Relaxed point defects in TiGe2 (Fddd)

Each is one defect in a periodic cell, named by the atoms that it adds and removes. Nearby atoms may have rearranged, and its site needn't be the most stable one. Unless it was free, the lattice is the bulk crystal's, which may come from another functional.

One interstitial H atom (Ge24HTi12), relaxed in r2SCAN+rVV10 with the lattice free:
37
Lattice="-8.6138 -0.0043 -0.0083 -12.9169 7.5325 -0.0075 -8.6223 -0.0099 -8.7486" pbc="T T T"
Ti -17.248 0.007 -8.753
Ge -18.69 2.521 -8.753
Ge -23 5.029 -8.751
Ge -11.488 0.01 -8.736
Ti -21.535 2.544 -8.731
Ge -15.796 2.53 -8.737
Ti -25.856 5.032 -8.746
Ge -20.085 5.039 -8.749
Ti -15.094 1.262 -6.567
Ge -12.233 1.27 -6.555
Ge -9.344 1.272 -6.565
Ti -19.396 3.777 -6.572
Ge -16.541 3.78 -6.56
Ge -13.64 3.789 -6.555
Ti -23.705 6.287 -6.569
Ge -20.841 6.266 -6.6
Ge -17.957 6.307 -6.564
Ti -12.93 0.013 -4.359
Ge -10.106 0.013 -4.373
Ge -7.341 0.01 -4.423
Ti -17.234 2.516 -4.378
Ge -14.386 2.538 -4.391
Ge -11.474 2.539 -4.375
Ti -21.539 5.044 -4.385
Ge -18.674 5.019 -4.398
Ge -15.793 5.031 -4.377
H -5.811 0.099 -3.266
Ti -10.781 1.271 -2.185
Ge -7.943 1.286 -2.166
Ge -4.925 1.399 -2.162
Ti -15.081 3.774 -2.191
Ge -12.198 3.825 -2.187
Ge -9.323 3.788 -2.183
Ti -19.399 6.284 -2.217
Ge -16.512 6.273 -2.176
Ge -13.654 6.293 -2.18
Ge -5.756 0.044 -0.028
